Relaxed structures from a DFT study of these cases:
- C on O's site with added F near the interface of amorphous Al2O3 on amorphous InGaZnO4
- C on O's site near the interface of amorphous Al2O3 on amorphous InGaZnO4

They can include metastable forms and reference structures, such as a clean host or a free molecule. Learned potentials proposed many of the starting structures, and made any amorphous part.

A periodic cell (Al52CFGa20In20O157Zn20, charge +1), relaxed in r2SCAN:
271
Lattice="11 0 0 0 11 0 0 0 25.6374" pbc="T T T"
O 7.596 9.496 0.248
O 0.26 9.921 0.228
Ga 8.275 3.772 0.292
Zn 6.956 0.299 0.483
In 2.565 3.953 0.523
Zn 3.558 0.575 0.577
O 5.666 7.264 0.731
Ga 5.683 5.334 1.047
O 8.964 5.344 1.05
In 10.954 6.123 1.128
In 9.424 9.077 1.116
O 5.875 3.248 1.152
In 3.511 7.518 1.153
O 1.357 7.743 1.155
O 3.835 5.402 1.364
O 3.39 9.815 1.456
O 3.096 2.183 1.608
O 9.031 2.643 1.562
Zn 10.945 2.844 1.647
O 0.423 0.926 1.737
Zn 1.515 9.708 1.798
O 5.86 0.334 2.105
O 0.913 4.424 2.177
Ga 5.895 2.106 2.532
O 9.78 7.491 2.545
O 8.921 10.417 2.716
O 6.385 5.584 2.829
Zn 8.489 5.825 2.908
Ga 10.493 0.248 3.17
O 4.206 7.871 3.247
In 4.607 10.006 3.158
Ga 2.948 1.946 3.405
Zn 8.88 2.838 3.483
O 0.61 9.702 3.573
O 1.278 6.665 3.751
O 7.173 2.003 3.857
O 4.672 2.636 3.856
Zn 4.977 4.675 3.906
Ga 10.967 7.913 3.91
Ga 1.381 4.786 3.95
O 3.178 0.245 4.089
In 6.116 7.386 4.108
O 9.264 4.553 4.2
O 10.067 1.498 4.405
O 1.729 2.858 4.364
In 7.73 10.99 4.489
O 3.222 5.096 4.595
Zn 3.013 7.076 4.645
O 6.114 9.513 4.558
O 7.976 6.979 4.896
Zn 1.927 10.168 5.007
Ga 5.818 2.395 5.473
O 6.129 4.24 5.483
Zn 0.117 2.633 5.647
O 10.782 7.921 5.746
O 0.751 4.63 5.792
In 8.138 5.021 5.846
O 5.093 6.806 5.925
O 2.662 8.562 5.892
O 9.009 10.177 5.92
O 6.929 1.122 6.189
In 2.774 3.893 6.305
O 4.222 2.269 6.564
In 8.715 8.219 6.556
Zn 0.063 6.082 6.746
In 4.706 8.649 6.713
O 1.161 10.52 6.852
Zn 2.823 0.794 7.131
Ga 0.975 8.631 7.077
O 9.886 2.341 7.217
O 1.596 2.389 7.231
Zn 5.592 5.344 7.239
O 9.229 6.262 7.296
In 10.166 0.175 7.402
O 4.5 10.589 7.372
O 6.857 8.771 7.582
O 7.388 4.37 7.745
In 6.633 10.923 7.838
O 1.335 7.03 7.915
O 3.959 4.494 8.002
O 10.225 8.935 8.244
In 8.142 2.559 8.46
Ga 4.425 2.676 8.454
O 8.498 0.343 8.688
O 6.076 1.9 8.751
In 0.323 3.032 8.795
Zn 2.854 6.995 8.939
O 4.174 8.431 8.871
Zn 8.454 5.54 8.953
O 3.343 1.012 9.157
O 5.947 6.125 9.168
Ga 4.211 10.294 9.313
O 0 0.995 9.473
O 9.541 3.958 9.572
In 6.424 8.142 9.583
Ga 9.956 8.223 9.922
O 5.99 10.27 9.947
O 1.651 4.087 10.041
Zn 1.716 0.425 10.115
O 8.415 7.141 10.156
O 1.272 9.459 10.222
Ga 4.842 5.203 10.293
O 4.521 3.366 10.36
In 9.335 0.368 10.673
Zn 6.041 1.864 10.699
O 7.97 1.99 10.702
O 3.324 6.361 10.67
O 0.595 7.518 10.927
Ga 2.812 3.109 11.159
C 1.329 8.628 11.155
F 3.63 10.04 11.187
O 9.6 9.426 11.344
O 2.112 1.518 11.628
In 9.252 3.29 11.62
In 1.279 5.448 11.752
O 5.529 5.799 11.993
Zn 7.619 6.442 11.964
Ga 4.35 7.262 12.003
O 5.742 8.471 12.138
Zn 5.432 10.408 12.141
O 5.256 1.29 12.304
O 0.053 3.763 12.331
O 8.151 4.736 12.517
O 10.064 1.128 12.557
O 2.86 4.282 12.559
Ga 0.881 1.326 12.942
Ga 2.005 9.003 13.137
Ga 9.671 8.968 13.17
O 3.168 7.46 13.334
O 8.205 7.812 13.27
Zn 4.39 4.756 13.488
O 0.548 5.69 13.733
O 0.325 8.284 13.662
O 1.472 10.743 13.699
Ga 5.999 2.011 13.782
O 7.83 2.242 13.849
Ga 6.626 8.492 13.905
O 5.91 3.826 14.072
Al 7.755 4.131 14.128
O 6.341 10.285 14.092
Al 0.057 4.049 14.16
O 0.823 2.438 14.356
O 9.442 10.016 14.652
In 9.298 1.108 14.822
Al 0.5 7.001 14.849
O 9.418 3.895 14.902
O 3.01 9.25 14.97
O 7.408 5.647 15.09
O 4.083 5.747 15.258
Al 3.584 7.583 15.28
O 5.62 7.657 15.256
O 5.331 1.483 15.443
Al 1.875 10.485 15.459
O 1.964 6.816 15.75
Al 6.198 10.966 15.722
O 3.06 3.418 15.774
Al 5.766 5.756 15.852
O 10.125 7.275 15.876
O 0.69 4.296 16.02
Al 1.379 2.529 16.077
Al 2.446 5.075 16.056
O 2.207 0.992 16.242
Al 8.514 6.564 16.186
Al 9.757 9.072 16.212
O 7.829 0.335 16.287
O 8.053 8.351 16.298
O 0.46 9.741 16.301
Al 4.57 2.798 16.425
O 10.476 1.917 16.504
Al 9.722 3.591 16.706
O 5.664 4.183 16.814
O 5.468 9.8 16.799
Al 6.428 8.278 16.969
O 8.856 5.157 17.245
O 7.995 2.845 17.266
O 3.925 7.713 17.282
O 6.643 6.458 17.371
Al 7.205 4.355 17.669
O 2.723 10.224 17.735
Al 7.847 1.192 17.82
O 2.505 5.239 17.829
O 4.242 1.98 17.928
Al 4.153 9.351 17.876
O 1.513 2.607 18.016
Al 0.992 9.654 17.997
Al 2.604 1.073 18.118
Al 2.68 6.917 18.307
O 10.093 9.157 18.384
O 10.297 3.554 18.491
O 1.319 8.011 18.494
Al 10.848 1.824 18.633
Al 1.133 4.339 18.625
O 6.421 0.572 18.651
O 6.691 8.549 18.731
O 0.815 0.237 18.797
O 9.277 0.873 18.784
O 0.094 5.792 18.832
Al 9.43 5.104 19.186
Al 7.165 6.841 19.181
Al 10.67 7.487 19.204
O 8.914 6.902 19.281
O 7.413 4.815 19.358
Al 5.061 1.568 19.478
Al 9.444 10.325 19.612
O 4.515 9.389 19.653
Al 6.336 10.02 19.813
O 3.279 0.944 19.885
O 3.392 6.8 19.927
O 1.842 4.277 20.322
O 0.423 1.949 20.418
O 5.948 2.861 20.43
O 5.894 6.448 20.362
O 7.967 10.196 20.491
Al 0.946 0.225 20.683
Al 6.104 4.677 20.801
Al 4.791 7.815 20.758
O 2.044 9.784 20.828
O 5.524 0.414 20.88
O 9.743 4.774 20.91
O 0.086 7.529 20.936
Al 3.71 10.53 20.929
Al 2.9 5.523 21.04
O 10.429 10.359 21.031
Al 1.259 3.035 21.461
O 6.158 8.836 21.469
O 4.33 4.635 21.628
Al 6.569 1.724 21.806
Al 0.008 5.848 21.784
Al 1.635 8.207 21.757
O 3.572 8.24 22.034
O 1.766 6.311 22.139
Al 7.571 9.653 22.128
O 8.248 2.391 22.212
O 7.168 4.911 22.289
Al 8.86 4.254 22.373
O 0.962 0.504 22.491
O 2.655 2.505 22.495
O 0.377 3.998 22.617
O 3.818 10.956 22.728
Al 10.583 10.26 22.839
Al 4.099 3.436 22.917
O 6.955 0.141 22.98
O 9.035 9.107 22.976
O 5.591 2.501 23.09
O 9.739 5.998 23.056
Al 2.427 0.89 23.276
O 0.74 8.883 23.259
Al 6.567 5.802 23.704
O 5.003 6.457 23.653
Al 4.108 7.917 23.667
Al 5.311 10.833 23.682
Al 8.712 1.776 23.826
Al 9.246 7.503 23.776
O 9.975 0.553 24.152
O 9.296 3.583 24.183
O 7.55 7.207 24.219
Al 0.091 3.931 24.323
O 5.335 9.15 24.257
O 4.034 3.525 24.687
O 2.789 8.028 24.787
O 2.108 0.55 24.927
Al 5.695 2.693 24.98
Al 1.019 8.409 25.006
O 5.168 0.867 25.119
O 7.484 1.99 25.108
O 6.675 4.65 25.083
O 1.006 5.139 25.2
O 10.256 7.673 25.227
Al 6.53 8.263 25.233
O 0.534 2.571 25.348
Al 0.412 0.743 25.488

A periodic cell (Al52CFGa20In20O157Zn20, charge +3), relaxed in r2SCAN:
271
Lattice="11 0 0 0 11 0 0 0 25.6374" pbc="T T T"
O 0.246 9.914 0.247
Ga 8.285 3.756 0.29
O 7.588 9.483 0.278
Zn 6.949 0.286 0.479
In 2.575 3.951 0.526
Zn 3.539 0.575 0.562
O 5.671 7.272 0.775
Ga 5.689 5.337 1.048
O 8.974 5.327 1.064
In 10.954 6.117 1.112
In 9.418 9.064 1.118
O 5.874 3.246 1.172
In 3.511 7.511 1.157
O 1.357 7.74 1.181
O 3.844 5.394 1.402
O 3.395 9.825 1.479
O 3.097 2.174 1.62
O 9.038 2.638 1.585
Zn 10.955 2.843 1.639
O 0.431 0.922 1.749
Zn 1.516 9.716 1.788
O 5.929 0.315 2.169
O 0.91 4.427 2.198
Ga 5.922 2.101 2.54
O 9.774 7.481 2.56
O 6.396 5.587 2.85
O 8.932 10.395 2.755
Zn 8.502 5.8 2.904
Ga 10.498 0.251 3.172
In 4.619 10.007 3.161
O 4.213 7.876 3.271
Ga 2.961 1.939 3.411
Zn 8.902 2.839 3.493
O 0.621 9.704 3.58
O 1.289 6.669 3.797
O 7.188 2.022 3.883
O 4.687 2.631 3.864
Zn 4.976 4.662 3.886
Ga 10.977 7.917 3.897
Ga 1.402 4.789 3.953
O 3.208 0.25 4.129
In 6.115 7.377 4.104
O 9.256 4.554 4.234
O 10.083 1.489 4.429
O 1.757 2.858 4.388
In 7.72 10.992 4.474
O 3.239 5.097 4.611
O 6.106 9.502 4.594
Zn 3.025 7.078 4.664
O 7.956 6.988 4.935
Zn 1.939 10.153 4.99
Ga 5.824 2.394 5.472
O 6.12 4.245 5.502
Zn 0.122 2.647 5.645
O 10.777 7.942 5.741
O 0.764 4.629 5.803
In 8.122 5.029 5.86
O 5.091 6.814 5.937
O 2.674 8.572 5.909
O 8.974 10.187 5.947
O 6.927 1.118 6.189
In 2.784 3.874 6.297
O 4.226 2.254 6.568
In 8.721 8.221 6.564
Zn 0.07 6.101 6.708
In 4.73 8.658 6.705
O 1.157 10.526 6.839
Zn 2.83 0.793 7.119
Ga 0.975 8.641 7.066
O 1.598 2.388 7.242
O 9.887 2.356 7.222
Zn 5.581 5.348 7.24
O 9.243 6.258 7.296
In 10.171 0.191 7.385
O 4.525 10.588 7.361
O 6.872 8.75 7.609
O 7.392 4.38 7.763
In 6.663 10.908 7.825
O 1.334 7.046 7.904
O 3.969 4.479 7.992
O 10.217 8.934 8.242
In 8.147 2.567 8.473
Ga 4.438 2.668 8.45
O 8.516 0.348 8.677
O 6.088 1.891 8.747
In 0.324 3.031 8.802
O 4.181 8.442 8.865
Zn 8.475 5.543 8.961
Zn 2.827 7.044 8.961
O 3.35 0.996 9.136
O 5.926 6.141 9.168
Ga 4.239 10.304 9.3
O 0.023 0.982 9.436
O 9.547 3.957 9.581
In 6.39 8.139 9.607
Ga 9.944 8.238 9.921
O 6.024 10.254 9.91
O 1.648 4.101 10.022
Zn 1.73 0.416 10.12
O 8.391 7.165 10.133
O 1.28 9.453 10.204
O 4.515 3.36 10.339
Ga 4.824 5.199 10.287
In 9.359 0.376 10.647
Zn 6.054 1.837 10.691
O 7.981 1.989 10.674
O 3.323 6.368 10.657
O 0.57 7.52 10.908
Ga 2.805 3.124 11.145
C 1.324 8.623 11.138
F 3.647 10.064 11.15
O 9.591 9.439 11.325
O 2.114 1.532 11.608
In 9.258 3.253 11.657
In 1.274 5.463 11.761
O 5.538 5.788 11.968
Zn 7.598 6.436 11.987
Ga 4.357 7.239 12.015
O 5.765 8.448 12.061
Zn 5.414 10.385 12.189
O 5.274 1.272 12.286
O 0.062 3.783 12.316
O 10.084 1.153 12.491
O 2.872 4.308 12.526
O 8.155 4.732 12.49
Ga 0.892 1.328 12.937
Ga 2.001 8.998 13.15
O 8.208 7.829 13.23
Ga 9.675 8.986 13.165
O 3.163 7.451 13.318
Zn 4.36 4.731 13.536
O 0.317 8.283 13.644
O 0.534 5.705 13.723
O 1.469 10.744 13.684
Ga 6.011 2.01 13.766
O 7.847 2.24 13.802
Ga 6.655 8.484 13.93
O 5.918 3.823 14.033
Al 7.753 4.146 14.113
O 6.311 10.268 14.078
Al 0.056 4.06 14.16
O 0.82 2.446 14.337
O 9.436 10.037 14.635
In 9.282 1.123 14.849
O 9.409 3.894 14.886
Al 0.483 7.008 14.853
O 2.999 9.248 14.941
O 7.4 5.668 15.058
O 5.605 7.662 15.237
O 4.083 5.752 15.258
Al 3.579 7.586 15.29
O 5.327 1.489 15.417
Al 1.877 10.49 15.46
O 1.957 6.82 15.735
Al 6.176 10.966 15.717
O 3.061 3.429 15.751
Al 5.768 5.769 15.853
O 10.104 7.285 15.873
O 0.685 4.303 15.998
Al 1.374 2.535 16.067
Al 2.436 5.081 16.059
O 2.212 1.004 16.223
Al 8.493 6.571 16.191
O 8.027 8.371 16.248
Al 9.745 9.084 16.216
O 7.809 0.334 16.276
O 0.454 9.745 16.282
Al 4.565 2.802 16.417
O 10.474 1.923 16.485
Al 9.716 3.594 16.703
O 5.672 4.186 16.792
O 5.451 9.801 16.793
Al 6.424 8.294 16.973
O 8.842 5.151 17.229
O 7.993 2.832 17.253
O 3.915 7.714 17.275
O 6.652 6.476 17.352
Al 7.203 4.336 17.671
O 2.715 10.225 17.702
Al 7.838 1.184 17.821
O 2.498 5.241 17.826
O 4.243 1.984 17.918
Al 4.142 9.352 17.881
O 1.507 2.61 18.004
Al 0.983 9.656 17.982
Al 2.602 1.077 18.109
Al 2.674 6.918 18.314
O 10.078 9.16 18.356
O 10.29 3.551 18.485
O 1.312 8.016 18.487
Al 10.846 1.824 18.641
Al 1.134 4.337 18.635
O 6.412 0.57 18.651
O 6.693 8.555 18.729
O 0.816 0.235 18.79
O 9.276 0.867 18.772
O 0.092 5.789 18.83
Al 9.427 5.104 19.184
Al 7.162 6.843 19.18
Al 10.668 7.485 19.197
O 8.912 6.902 19.262
O 7.405 4.818 19.352
Al 5.056 1.573 19.476
Al 9.437 10.32 19.605
O 4.51 9.39 19.654
Al 6.332 10.023 19.818
O 3.281 0.944 19.873
O 3.385 6.8 19.932
O 1.845 4.273 20.327
O 0.424 1.945 20.416
O 5.939 2.866 20.436
O 5.892 6.452 20.363
O 7.964 10.2 20.494
Al 0.944 0.218 20.679
Al 6.099 4.682 20.807
Al 4.785 7.817 20.761
O 2.051 9.785 20.837
O 5.521 0.418 20.885
O 9.733 4.781 20.908
O 0.082 7.53 20.931
Al 3.713 10.54 20.93
O 10.429 10.346 21.021
Al 2.895 5.524 21.05
Al 1.256 3.03 21.464
O 6.15 8.841 21.475
O 4.329 4.646 21.651
Al 6.564 1.728 21.808
Al 0 5.851 21.78
Al 1.634 8.203 21.757
O 3.569 8.22 22.047
O 1.754 6.307 22.145
Al 7.568 9.654 22.13
O 8.243 2.394 22.22
O 7.164 4.911 22.299
Al 8.861 4.251 22.374
O 0.949 0.501 22.491
O 2.649 2.502 22.508
O 0.359 3.985 22.616
O 3.818 10.955 22.736
Al 10.578 10.252 22.831
Al 4.096 3.431 22.925
O 6.959 0.143 22.994
O 9.031 9.104 22.982
O 5.586 2.491 23.106
O 9.74 5.992 23.065
Al 2.417 0.88 23.273
O 0.736 8.879 23.265
Al 6.57 5.798 23.717
O 5.007 6.462 23.721
Al 4.105 7.919 23.68
Al 5.311 10.834 23.688
Al 8.701 1.762 23.826
Al 9.245 7.5 23.778
O 9.97 0.545 24.163
O 9.295 3.574 24.2
O 7.554 7.201 24.241
Al 0.092 3.92 24.322
O 5.331 9.153 24.276
O 4.038 3.52 24.703
O 2.787 8.034 24.809
O 2.093 0.53 24.927
Al 5.696 2.689 24.991
Al 1.015 8.41 25.007
O 5.174 0.857 25.148
O 7.485 1.987 25.127
O 6.68 4.648 25.105
O 1.015 5.124 25.209
O 10.257 7.665 25.237
Al 6.523 8.253 25.242
O 0.539 2.565 25.358
Al 0.398 0.737 25.481

A periodic cell (Al52CFGa20In20O157Zn20, charge +3), relaxed in r2SCAN:
271
Lattice="11 0 0 0 11 0 0 0 25.6374" pbc="T T T"
O 0.269 9.872 0.229
O 7.576 9.425 0.251
Ga 8.259 3.603 0.36
In 2.542 3.862 0.519
Zn 6.895 0.194 0.599
Zn 3.536 0.49 0.651
O 5.654 7.164 0.674
O 8.959 5.196 1.042
Ga 5.685 5.261 1.022
In 10.914 6.065 1.019
In 9.43 9.003 1.007
O 1.361 7.665 1.13
O 5.933 3.1 1.224
In 3.523 7.418 1.153
O 3.844 5.286 1.357
O 0.404 0.926 1.743
O 3.133 2.107 1.683
O 9.028 2.534 1.708
Zn 10.932 2.854 1.704
O 3.342 9.838 1.677
Zn 1.477 9.596 1.79
O 0.901 4.481 2.108
O 5.9 0.139 2.356
O 9.722 7.41 2.431
Ga 5.787 1.971 2.615
O 8.919 10.354 2.597
O 6.412 5.495 2.775
Zn 8.483 5.68 2.895
Ga 10.463 0.208 3.115
O 4.235 7.684 3.147
Ga 2.868 1.931 3.478
O 0.539 9.675 3.506
Zn 8.769 2.683 3.615
In 4.177 9.832 3.585
Zn 4.972 4.587 3.82
O 1.244 6.735 3.82
Ga 10.84 7.902 3.81
O 4.621 2.584 3.93
Ga 1.408 4.864 3.869
O 7.077 1.831 4.005
In 7.414 10.707 4.016
In 6.06 7.233 4.109
O 1.552 2.953 4.158
O 9.301 4.409 4.216
O 2.93 0.377 4.493
O 10.081 1.29 4.537
O 3.237 5.066 4.518
Zn 3.043 7.042 4.639
O 5.943 9.35 4.619
O 7.939 6.889 4.855
Zn 1.542 9.992 5.201
O 6.199 4.319 5.383
O 3.065 8.841 5.366
Zn 0.103 2.887 5.479
Ga 5.883 2.504 5.588
O 10.539 8.146 5.571
O 0.831 4.811 5.778
In 8.238 4.971 5.885
O 4.979 6.793 5.927
O 8.379 10.201 5.859
In 2.764 3.965 6.287
Zn 0.183 6.482 6.412
In 8.654 8.155 6.523
In 9.85 0.523 6.62
O 7.117 1.635 6.607
O 4.297 2.459 6.628
Zn 3.042 0.928 6.705
In 4.675 8.642 6.737
O 1.565 2.337 6.949
O 9.775 2.656 6.939
O 0.732 10.521 6.856
Zn 5.604 5.421 7.215
O 9.362 6.245 7.244
O 4.748 10.686 7.152
In 6.926 10.785 7.547
O 6.815 8.616 7.566
O 7.324 4.568 7.745
O 1.314 7.362 7.73
O 3.889 4.598 7.945
Ga 0.68 9.071 8.031
O 8.715 0.494 8.434
In 7.938 2.624 8.393
In 0.184 2.95 8.501
O 9.867 8.879 8.452
Ga 4.287 2.785 8.68
O 3.323 1.101 8.895
Zn 8.53 5.584 8.925
O 4.166 8.768 8.93
O 5.964 2.204 9.048
Zn 1.093 6.047 9.1
O 5.598 6.247 9.136
Ga 4.466 10.656 9.082
O 9.409 3.894 9.45
O 1.371 4.209 9.592
In 6.277 8.139 9.566
O 1.527 9.57 9.632
O 0.101 1.255 9.668
Ga 4.091 5.413 9.694
O 6.218 10.449 9.697
Zn 1.828 0.524 10.052
O 2.725 6.551 10.14
Ga 9.778 8.086 10.091
O 8.153 7.125 10.188
Ga 2.858 8.422 10.235
In 9.485 0.29 10.448
O 3.933 3.69 10.377
O 10.912 6.756 10.594
Zn 6.256 1.44 10.732
O 8.13 1.82 10.727
F 3.725 10.284 11.014
Ga 2.154 3.519 11.213
O 9.678 9.448 11.367
In 9.449 3.215 11.472
O 2.131 1.709 11.591
O 5.615 8.487 11.626
Zn 8.357 6.427 12.037
In 1.323 6.319 12.064
O 2.616 8.096 12.074
O 0.255 3.77 12.201
O 5.241 6.389 12.185
O 5.315 1.178 12.324
O 8.263 4.639 12.42
Zn 5.344 10.305 12.413
O 2.65 4.782 12.533
C 5.66 7.508 12.517
O 10.154 1.042 12.636
Ga 0.969 1.333 12.938
Ga 9.76 9.135 13.199
Zn 4.343 4.879 13.304
O 8.409 7.854 13.309
Ga 2.054 9.185 13.352
O 0.412 8.303 13.61
Ga 5.938 2.096 13.74
O 0.182 5.789 13.752
O 7.759 2.247 13.876
O 5.874 3.934 13.885
O 1.677 10.86 13.866
Al 7.806 4.102 14.044
Al 0.114 4.052 14.056
Ga 6.742 8.218 14.094
O 6.294 10.027 14.13
O 0.962 2.502 14.31
O 9.542 10.064 14.731
In 9.323 1.168 14.769
O 9.475 3.781 14.829
Al 0.44 7.043 14.91
O 3.131 9.089 14.918
O 7.473 5.656 15.019
O 4.111 5.757 15.233
O 5.327 1.439 15.386
O 5.632 7.579 15.503
O 2.004 6.786 15.599
Al 3.691 7.524 15.602
Al 2.078 10.442 15.657
Al 6.207 10.907 15.687
O 3.117 3.421 15.78
Al 5.822 5.684 15.81
Al 1.432 2.531 16.045
O 0.731 4.306 15.976
Al 2.466 5.052 16.038
O 10.146 7.311 16.006
O 7.826 0.311 16.247
Al 8.531 6.544 16.236
O 8.041 8.354 16.221
O 2.321 1.031 16.273
Al 9.785 9.103 16.282
O 0.573 9.654 16.291
Al 4.601 2.75 16.418
O 10.57 1.892 16.474
Al 9.799 3.558 16.662
O 5.747 4.124 16.741
O 5.487 9.772 16.844
Al 6.485 8.252 17.031
O 8.924 5.096 17.204
O 8.06 2.794 17.253
O 6.777 6.383 17.381
O 3.889 7.679 17.414
O 2.76 10.156 17.582
Al 7.271 4.303 17.654
Al 7.879 1.143 17.795
O 2.514 5.243 17.813
O 4.319 1.967 17.945
O 1.569 2.601 18.019
Al 4.197 9.335 17.951
Al 1.014 9.609 18.005
Al 2.659 1.09 18.127
O 10.101 9.148 18.344
Al 2.67 6.861 18.446
O 10.352 3.517 18.473
Al 10.899 1.786 18.602
Al 1.176 4.298 18.647
O 1.337 7.99 18.556
O 6.479 0.514 18.678
O 9.331 0.821 18.742
O 0.905 0.202 18.772
O 6.732 8.482 18.771
O 0.148 5.754 18.862
Al 9.479 5.038 19.183
Al 7.209 6.753 19.204
Al 10.69 7.438 19.23
O 8.957 6.849 19.262
O 7.461 4.75 19.354
Al 5.126 1.512 19.491
Al 9.46 10.3 19.615
O 4.544 9.332 19.693
O 3.348 0.864 19.857
Al 6.376 9.966 19.851
O 3.423 6.723 20.015
O 1.878 4.225 20.349
O 0.463 1.89 20.395
O 5.929 6.372 20.378
O 5.989 2.796 20.465
O 8.004 10.165 20.522
Al 0.985 0.173 20.678
Al 6.144 4.603 20.827
Al 4.838 7.744 20.815
O 2.086 9.741 20.832
O 5.559 0.35 20.908
O 9.763 4.719 20.906
O 0.11 7.475 20.96
O 10.475 10.295 21.012
Al 3.753 10.482 20.97
Al 2.935 5.439 21.123
Al 1.274 2.965 21.47
O 6.206 8.773 21.482
O 4.37 4.547 21.678
Al 6.604 1.656 21.836
Al 0.032 5.781 21.79
Al 1.669 8.156 21.77
O 3.599 8.212 22.059
O 8.277 2.315 22.233
O 1.782 6.252 22.18
Al 7.602 9.606 22.156
O 7.201 4.825 22.313
Al 8.903 4.17 22.385
O 0.985 0.46 22.488
O 2.668 2.446 22.511
O 0.35 3.901 22.612
Al 10.619 10.211 22.835
O 3.849 10.921 22.767
O 6.994 0.086 23.021
Al 4.13 3.335 22.954
O 9.072 9.046 22.977
O 5.606 2.373 23.145
O 9.761 5.909 23.062
Al 2.44 0.835 23.302
O 0.79 8.85 23.26
O 5.034 6.414 23.62
Al 6.58 5.709 23.725
Al 9.255 7.424 23.739
Al 4.143 7.879 23.684
Al 5.343 10.803 23.729
Al 8.717 1.69 23.851
O 10.009 0.495 24.167
O 9.301 3.49 24.223
O 7.576 7.118 24.23
Al 0.088 3.864 24.324
O 5.368 9.103 24.256
O 4.043 3.407 24.727
O 2.84 8.031 24.823
O 2.121 0.5 24.959
Al 5.711 2.607 25.042
Al 1.056 8.364 24.992
O 6.635 4.529 25.1
O 1.029 5.094 25.136
O 5.191 0.767 25.23
O 7.514 1.891 25.172
O 10.282 7.618 25.174
Al 6.538 8.182 25.22
O 0.565 2.544 25.393
Al 0.422 0.711 25.509
